Relaxed structures from a DFT study of the reaction aniline → NHPh* + H* (dissociative adsorption) on bare Cu(111)

They can include metastable forms and reference structures, such as a clean host or a free molecule. Learned potentials proposed many of the starting structures, and made any amorphous part.

A slab (C6Cu64H7N), relaxed in r2SCAN+rVV10 with the first 32 atoms held:
78
Lattice="10.07 0 0 -5.035 8.7209 0 0 0 22.5" pbc="T T F"
Cu 0 1.454 6
Cu 2.518 1.454 6
Cu 5.035 1.454 6
Cu 7.553 1.454 6
Cu -1.259 3.634 6
Cu 1.259 3.634 6
Cu 3.776 3.634 6
Cu 6.294 3.634 6
Cu -2.517 5.814 6
Cu 0 5.814 6
Cu 2.517 5.814 6
Cu 5.035 5.814 6
Cu -3.776 7.994 6
Cu -1.259 7.994 6
Cu 1.259 7.994 6
Cu 3.776 7.994 6
Cu 1.259 0.727 8.056
Cu 3.776 0.727 8.056
Cu 6.294 0.727 8.056
Cu 8.811 0.727 8.056
Cu 0 2.907 8.056
Cu 2.517 2.907 8.056
Cu 5.035 2.907 8.056
Cu 7.552 2.907 8.056
Cu -1.259 5.087 8.056
Cu 1.259 5.087 8.056
Cu 3.776 5.087 8.056
Cu 6.294 5.087 8.056
Cu -2.518 7.267 8.056
Cu 0 7.267 8.056
Cu 2.518 7.267 8.056
Cu 5.035 7.267 8.056
Cu 2.513 0.002 10.092
Cu 5.027 0 10.087
Cu 7.541 0.002 10.091
Cu 10.062 0.005 10.099
Cu 1.251 2.184 10.099
Cu 3.768 2.184 10.096
Cu 6.288 2.198 10.12
Cu 8.804 2.184 10.097
Cu -0.008 4.369 10.091
Cu 2.511 4.367 10.101
Cu 5.04 4.357 10.141
Cu 7.534 4.356 10.12
Cu -1.263 6.547 10.087
Cu 1.247 6.547 10.098
Cu 3.767 6.543 10.101
Cu 6.286 6.546 10.095
Cu 2.501 1.449 12.128
Cu 5.016 1.435 12.108
Cu 7.558 1.439 12.124
Cu -0.008 1.458 12.147
Cu -1.244 3.636 12.125
Cu 1.237 3.638 12.132
Cu 3.738 3.625 12.127
Cu -2.512 5.839 12.108
Cu -0.017 5.822 12.137
Cu 2.488 5.831 12.131
Cu 5.024 5.851 12.127
Cu -3.781 8.01 12.128
Cu -1.268 7.999 12.141
Cu 1.243 8.004 12.137
Cu 3.762 8.01 12.132
Cu 6.309 3.624 12.248
N 6.251 3.656 14.456
H 6.273 2.682 14.735
H 7.104 4.123 14.739
C 5.07 4.336 14.831
H 3.863 2.551 14.866
C 3.868 3.634 14.947
C 5.077 5.729 14.95
H 6.012 6.274 14.869
H 1.753 3.773 15.247
C 2.682 4.327 15.174
C 3.883 6.408 15.177
C 2.681 5.715 15.278
H 3.897 7.489 15.252
H 1.752 6.25 15.43

A slab (C6Cu64H7N), relaxed in r2SCAN+rVV10 with the first 32 atoms held:
78
Lattice="10.07 0 0 -5.035 8.7209 0 0 0 22.5" pbc="T T F"
Cu 0 1.454 6
Cu 2.518 1.454 6
Cu 5.035 1.454 6
Cu 7.552 1.454 6
Cu -1.259 3.634 6
Cu 1.259 3.634 6
Cu 3.776 3.634 6
Cu 6.294 3.634 6
Cu -2.518 5.814 6
Cu 0 5.814 6
Cu 2.518 5.814 6
Cu 5.035 5.814 6
Cu -3.776 7.994 6
Cu -1.259 7.994 6
Cu 1.259 7.994 6
Cu 3.776 7.994 6
Cu 1.259 0.727 8.056
Cu 3.776 0.727 8.056
Cu 6.294 0.727 8.056
Cu 8.811 0.727 8.056
Cu 0 2.907 8.056
Cu 2.518 2.907 8.056
Cu 5.035 2.907 8.056
Cu 7.552 2.907 8.056
Cu -1.259 5.087 8.056
Cu 1.259 5.087 8.056
Cu 3.776 5.087 8.056
Cu 6.294 5.087 8.056
Cu -2.518 7.267 8.056
Cu 0 7.267 8.056
Cu 2.518 7.267 8.056
Cu 5.035 7.267 8.056
Cu 2.509 0.003 10.101
Cu 5.029 0.003 10.096
Cu 7.545 0.002 10.091
Cu 10.061 0.004 10.101
Cu 1.249 2.185 10.101
Cu 3.767 2.184 10.121
Cu 6.285 2.199 10.131
Cu 8.805 2.187 10.089
Cu -0.009 4.368 10.089
Cu 2.51 4.367 10.096
Cu 5.04 4.357 10.132
Cu 7.535 4.359 10.119
Cu -1.263 6.542 10.089
Cu 1.249 6.544 10.091
Cu 3.767 6.547 10.091
Cu 6.289 6.545 10.089
Cu 2.484 1.446 12.139
Cu 5.026 1.429 12.132
Cu 7.568 1.44 12.112
Cu -0.016 1.456 12.14
Cu -1.242 3.637 12.123
Cu 1.239 3.644 12.129
Cu 3.74 3.655 12.133
Cu -2.516 5.841 12.121
Cu -0.008 5.82 12.14
Cu 2.504 5.833 12.126
Cu 5.022 5.85 12.111
Cu -3.792 7.996 12.139
Cu -1.269 7.988 12.127
Cu 1.258 7.989 12.126
Cu 3.767 8 12.147
Cu 6.313 3.654 12.242
N 6.252 3.617 14.462
H 7.101 3.144 14.745
H 6.275 4.59 14.744
C 5.065 2.94 14.811
H 3.863 4.729 14.841
H 5.998 0.998 14.854
C 5.064 1.545 14.915
C 3.862 3.646 14.907
C 3.863 0.868 15.112
C 2.669 2.954 15.102
C 2.66 1.565 15.193
H 1.741 3.511 15.162
H -1.163 8.507 15.18
H 1.727 1.031 15.322

A slab (C6Cu64H7N), relaxed in r2SCAN+rVV10 with the first 32 atoms held:
78
Lattice="10.07 0 0 -5.035 8.7209 0 0 0 22.5" pbc="T T F"
Cu 0 1.454 6
Cu 2.518 1.454 6
Cu 5.035 1.454 6
Cu 7.553 1.454 6
Cu -1.259 3.634 6
Cu 1.259 3.634 6
Cu 3.776 3.634 6
Cu 6.294 3.634 6
Cu -2.517 5.814 6
Cu 0 5.814 6
Cu 2.517 5.814 6
Cu 5.035 5.814 6
Cu -3.776 7.994 6
Cu -1.259 7.994 6
Cu 1.259 7.994 6
Cu 3.776 7.994 6
Cu 1.259 0.727 8.056
Cu 3.776 0.727 8.056
Cu 6.294 0.727 8.056
Cu 8.811 0.727 8.056
Cu 0 2.907 8.056
Cu 2.517 2.907 8.056
Cu 5.035 2.907 8.056
Cu 7.552 2.907 8.056
Cu -1.259 5.087 8.056
Cu 1.259 5.087 8.056
Cu 3.776 5.087 8.056
Cu 6.294 5.087 8.056
Cu -2.518 7.267 8.056
Cu 0 7.267 8.056
Cu 2.518 7.267 8.056
Cu 5.035 7.267 8.056
Cu 2.505 0.005 10.097
Cu 5.02 0.01 10.082
Cu 7.541 0.012 10.108
Cu 10.053 0.008 10.127
Cu 1.251 2.179 10.095
Cu 3.781 2.202 10.101
Cu 8.796 2.164 10.133
Cu -0.006 4.36 10.083
Cu 2.534 4.362 10.095
Cu 5.034 4.362 10.058
Cu 7.528 4.362 10.099
Cu -1.271 6.545 10.092
Cu 1.254 6.54 10.079
Cu 6.276 6.539 10.11
Cu 3.778 6.557 10.131
Cu 6.312 2.179 10.164
Cu 5.007 1.431 12.132
Cu 0.065 1.514 12.143
Cu 2.55 1.464 12.12
Cu -1.28 3.663 12.087
Cu 1.275 3.667 12.097
Cu -2.513 5.824 12.13
Cu -0.022 5.808 12.133
Cu 2.475 5.815 12.119
Cu -3.768 7.983 12.129
Cu -1.282 7.991 12.139
Cu 1.176 7.959 12.075
Cu 3.783 3.649 12.176
Cu 6.278 3.648 12.19
Cu 5.025 5.802 12.168
Cu 3.727 7.97 12.17
Cu 7.499 1.45 12.3
H 5.025 4.371 13.143
N 8.269 0.39 13.811
H -0.829 2.815 14.315
C 9.508 0.681 14.409
H 2.683 8.47 14.373
C -0.111 2.016 14.483
H 4.991 7.359 14.866
C -4.736 8.388 14.888
C 1.178 2.311 14.955
H 1.494 3.348 15.007
C 2.026 1.296 15.366
C -3.468 8.697 15.356
H 3.028 1.524 15.707
H -2.819 7.896 15.69

A slab (C6Cu64H7N), relaxed in r2SCAN+rVV10 with the first 32 atoms held:
78
Lattice="10.07 0 0 -5.035 8.7209 0 0 0 22.5" pbc="T T F"
Cu 0 1.454 6
Cu 2.518 1.454 6
Cu 5.035 1.454 6
Cu 7.553 1.454 6
Cu -1.259 3.634 6
Cu 1.259 3.634 6
Cu 3.776 3.634 6
Cu 6.294 3.634 6
Cu -2.517 5.814 6
Cu 0 5.814 6
Cu 2.517 5.814 6
Cu 5.035 5.814 6
Cu -3.776 7.994 6
Cu -1.259 7.994 6
Cu 1.259 7.994 6
Cu 3.776 7.994 6
Cu 1.259 0.727 8.056
Cu 3.776 0.727 8.056
Cu 6.294 0.727 8.056
Cu 8.811 0.727 8.056
Cu 0 2.907 8.056
Cu 2.517 2.907 8.056
Cu 5.035 2.907 8.056
Cu 7.552 2.907 8.056
Cu -1.259 5.087 8.056
Cu 1.259 5.087 8.056
Cu 3.776 5.087 8.056
Cu 6.294 5.087 8.056
Cu -2.518 7.267 8.056
Cu 0 7.267 8.056
Cu 2.518 7.267 8.056
Cu 5.035 7.267 8.056
Cu 2.505 0.007 10.1
Cu 5.02 0.01 10.082
Cu 7.542 0.016 10.109
Cu 10.053 0.011 10.124
Cu 1.253 2.179 10.096
Cu 3.777 2.19 10.088
Cu -0.019 4.356 10.1
Cu 2.522 4.365 10.077
Cu 5.047 4.357 10.094
Cu 7.541 4.361 10.061
Cu -1.279 6.536 10.108
Cu 1.253 6.54 10.079
Cu 6.292 6.536 10.11
Cu 3.768 6.568 10.109
Cu 6.317 2.177 10.164
Cu 8.791 2.177 10.151
Cu 0.064 1.518 12.143
Cu 2.55 1.465 12.126
Cu 5.007 1.455 12.135
Cu 3.779 3.645 12.12
Cu -1.286 3.675 12.14
Cu 1.274 3.671 12.098
Cu -0.002 5.821 12.13
Cu 2.497 5.804 12.119
Cu 5.005 5.817 12.111
Cu -3.766 7.982 12.126
Cu -1.281 7.991 12.136
Cu 1.175 7.964 12.076
Cu 6.282 3.648 12.188
Cu -2.533 5.811 12.185
Cu 3.729 7.968 12.167
Cu 7.498 1.424 12.308
H 7.547 4.364 13.136
N 8.258 0.359 13.823
H -0.8 2.768 14.326
C 9.504 0.63 14.415
H 2.674 8.431 14.377
C -0.093 1.958 14.484
C 1.204 2.233 14.947
H 4.958 7.301 14.87
C -4.753 8.325 14.891
H 1.536 3.265 14.997
C -3.477 8.614 15.348
C 2.039 1.206 15.353
H 3.046 1.418 15.689
H -2.838 7.803 15.678

A slab (C6Cu64H7N), relaxed in r2SCAN+rVV10 with the first 32 atoms held:
78
Lattice="10.07 0 0 -5.035 8.7209 0 0 0 22.5" pbc="T T F"
Cu 0 1.454 6
Cu 2.518 1.454 6
Cu 5.035 1.454 6
Cu 7.553 1.454 6
Cu -1.259 3.634 6
Cu 1.259 3.634 6
Cu 3.776 3.634 6
Cu 6.294 3.634 6
Cu -2.517 5.814 6
Cu 0 5.814 6
Cu 2.517 5.814 6
Cu 5.035 5.814 6
Cu -3.776 7.994 6
Cu -1.259 7.994 6
Cu 1.259 7.994 6
Cu 3.776 7.994 6
Cu 1.259 0.727 8.056
Cu 3.776 0.727 8.056
Cu 6.294 0.727 8.056
Cu 8.811 0.727 8.056
Cu 0 2.907 8.056
Cu 2.517 2.907 8.056
Cu 5.035 2.907 8.056
Cu 7.552 2.907 8.056
Cu -1.259 5.087 8.056
Cu 1.259 5.087 8.056
Cu 3.776 5.087 8.056
Cu 6.294 5.087 8.056
Cu -2.518 7.267 8.056
Cu 0 7.267 8.056
Cu 2.518 7.267 8.056
Cu 5.035 7.267 8.056
Cu -0.005 0.016 10.102
Cu 2.51 0.006 10.088
Cu 5.027 0.025 10.11
Cu 7.544 0.017 10.107
Cu 1.237 2.202 10.131
Cu 3.768 2.186 10.08
Cu 6.309 2.169 10.128
Cu -0.002 4.35 10.125
Cu 2.524 4.347 10.125
Cu 7.544 4.347 10.124
Cu 5.033 4.366 10.067
Cu -1.262 6.537 10.084
Cu 1.254 6.54 10.078
Cu 3.772 6.54 10.073
Cu 6.288 6.54 10.073
Cu 8.797 2.178 10.171
Cu 2.521 1.438 12.104
Cu -2.541 5.845 12.102
Cu 2.527 5.842 12.102
Cu 5.03 5.835 12.114
Cu -0.008 5.856 12.108
Cu -3.772 7.971 12.111
Cu -1.276 7.998 12.132
Cu 1.221 7.973 12.107
Cu 3.772 7.956 12.086
Cu 0.038 1.408 12.173
Cu 4.996 1.454 12.181
Cu 3.802 3.645 12.158
Cu -1.274 3.687 12.176
Cu 1.315 3.685 12.212
Cu 6.265 3.657 12.153
Cu 7.491 1.397 12.259
H 5.022 2.923 13.12
N 7.915 1.156 14.2
H 8.141 0.184 14.408
C -1.064 1.94 14.353
C -1.239 3.37 14.353
C 0.278 1.45 14.492
C 1.18 3.723 14.537
H 7.826 3.746 14.514
C -0.137 4.227 14.468
C 1.36 2.333 14.606
H -0.307 5.294 14.589
H 0.43 0.388 14.657
H 2.009 4.392 14.731
H 2.355 1.932 14.775

A slab (C6Cu64H7N), relaxed in r2SCAN+rVV10 with the first 32 atoms held:
78
Lattice="10.07 0 0 -5.035 8.7209 0 0 0 22.5" pbc="T T F"
Cu 0 1.454 6
Cu 2.518 1.454 6
Cu 5.035 1.454 6
Cu 7.552 1.454 6
Cu -1.259 3.634 6
Cu 1.259 3.634 6
Cu 3.776 3.634 6
Cu 6.294 3.634 6
Cu -2.518 5.814 6
Cu 0 5.814 6
Cu 2.518 5.814 6
Cu 5.035 5.814 6
Cu -3.776 7.994 6
Cu -1.259 7.994 6
Cu 1.259 7.994 6
Cu 3.776 7.994 6
Cu 1.259 0.727 8.056
Cu 3.776 0.727 8.056
Cu 6.294 0.727 8.056
Cu 8.811 0.727 8.056
Cu 0 2.907 8.056
Cu 2.518 2.907 8.056
Cu 5.035 2.907 8.056
Cu 7.552 2.907 8.056
Cu -1.259 5.087 8.056
Cu 1.259 5.087 8.056
Cu 3.776 5.087 8.056
Cu 6.294 5.087 8.056
Cu -2.518 7.267 8.056
Cu 0 7.267 8.056
Cu 2.518 7.267 8.056
Cu 5.035 7.267 8.056
Cu 2.509 0.012 10.086
Cu 5.03 0.001 10.091
Cu 1.258 2.191 10.074
Cu 3.773 2.192 10.081
Cu 6.316 2.169 10.139
Cu 8.792 2.169 10.115
Cu -0.023 4.349 10.109
Cu 2.518 4.376 10.094
Cu 5.05 4.353 10.108
Cu 7.546 4.364 10.082
Cu -1.266 6.539 10.093
Cu 1.257 6.546 10.119
Cu 6.284 6.543 10.087
Cu 3.762 6.567 10.122
Cu 5.021 8.719 10.089
Cu 7.536 0.025 10.162
Cu 0.062 1.486 12.076
Cu 2.519 1.467 12.129
Cu 4.992 1.469 12.093
Cu 1.258 3.639 12.121
Cu 3.777 3.637 12.124
Cu -2.544 5.829 12.116
Cu -0.045 5.783 12.121
Cu 2.515 5.792 12.15
Cu 5.04 5.812 12.112
Cu -3.771 7.999 12.121
Cu -1.313 7.995 12.107
Cu 1.156 7.973 12.135
Cu -1.271 3.636 12.17
Cu 6.286 3.641 12.184
Cu 3.816 8.022 12.165
Cu 7.549 1.466 12.424
H 7.544 3.064 13.168
N 8.137 0.14 13.861
H 8.954 0.287 14.445
H 5.561 0.487 14.39
C 2.23 7.895 14.39
C 0.851 8.176 14.489
H 3.73 6.384 14.747
C 2.666 6.603 14.772
C -0.058 7.182 14.887
H -1.111 7.432 14.963
C 1.757 5.633 15.169
C 0.386 5.906 15.2
H 2.117 4.644 15.431
H -0.32 5.136 15.487
